Relaxed structures: InAs0.25P0.75/In0.25Al0.6875Ga0.0625As on InP(001)

Each layer is strained to the substrate's lattice, and an alloy is one quasirandom cell.

A superlattice of the two layers (Al16As30GaIn31P18), relaxed in r2SCAN:
96
Lattice="8.3226 0 0 0 8.3226 0 0 0 34.9016" pbc="T T T"
In 8.26 8.297 0.72
In 4.179 4.2 0.797
In 8.303 4.185 0.763
In 4.22 8.285 0.753
P 2.074 4.175 2.233
As 2.073 8.313 2.23
P 6.247 4.189 2.275
P 6.246 8.294 2.276
In 2.116 2.123 3.738
In 6.206 2.081 3.711
In 2.075 6.204 3.774
In 6.246 6.24 3.776
P 4.168 2.087 5.244
P 0.001 6.235 5.244
P 4.16 6.235 5.237
As 8.316 2.085 5.25
In 4.164 4.17 6.724
In 4.158 8.313 6.714
In 8.321 4.208 6.764
In 0.003 8.274 6.754
P 2.088 4.186 8.213
P 6.234 4.186 8.208
P 2.089 8.296 8.211
P 6.234 8.295 8.206
In 2.075 2.078 9.64
In 6.247 2.084 9.631
In 2.08 6.242 9.729
In 6.242 6.236 9.719
As 4.165 2.088 11.188
As 8.319 2.087 11.214
P 4.166 6.233 11.184
P 8.317 6.233 11.214
In 4.159 4.209 12.711
In 4.198 8.274 12.677
In 8.283 8.281 12.727
In 0.003 4.201 12.759
P 2.108 4.186 14.217
P 6.215 4.175 14.2
As 2.107 8.303 14.228
P 6.212 8.308 14.212
In 2.171 2.129 15.71
In 6.156 2.086 15.662
In 6.199 6.235 15.691
In 2.127 6.199 15.771
As 8.311 2.091 17.129
P 8.294 6.231 17.113
P 4.178 2.098 17.308
P 4.198 6.226 17.288
Al 4.182 8.306 18.535
Al 4.192 4.179 18.586
In 8.285 4.212 18.631
In 8.294 8.271 18.604
As 2.189 4.268 20.011
As 2.204 8.217 19.969
As 6.125 4.167 20.126
As 6.108 8.319 20.069
In 2.132 2.065 21.427
Al 6.187 2.061 21.443
Al 2.14 6.261 21.44
Al 6.183 6.264 21.453
As 0.003 6.345 22.727
As 8.227 1.981 22.808
As 4.158 6.246 22.888
As 4.257 2.08 22.957
In 8.308 4.18 24.239
Al 8.308 8.309 24.236
Al 4.177 4.174 24.26
Al 4.176 8.313 24.261
As 2.091 8.322 25.6
As 6.234 8.311 25.63
As 2.185 4.164 25.687
As 6.135 4.17 25.719
Ga 2.132 2.062 27.009
Al 6.2 2.061 27.013
Al 2.132 6.262 27.007
Al 6.2 6.26 27.012
As 8.32 6.246 28.237
As 0.002 2.077 28.269
As 4.175 6.264 28.441
As 4.167 2.061 28.469
Al 4.172 4.178 29.814
In 8.306 4.176 29.814
In 8.301 8.309 29.827
Al 4.173 8.308 29.851
As 2.177 4.256 31.242
As 6.143 0.003 31.34
As 6.139 4.159 31.308
As 2.171 8.227 31.259
In 2.112 2.084 32.707
Al 6.208 2.094 32.687
Al 2.106 6.238 32.686
Al 6.213 6.229 32.673
As 4.167 6.229 34.05
As 8.314 6.225 33.995
As 8.212 2.096 34.093
As 4.273 2.094 34.17
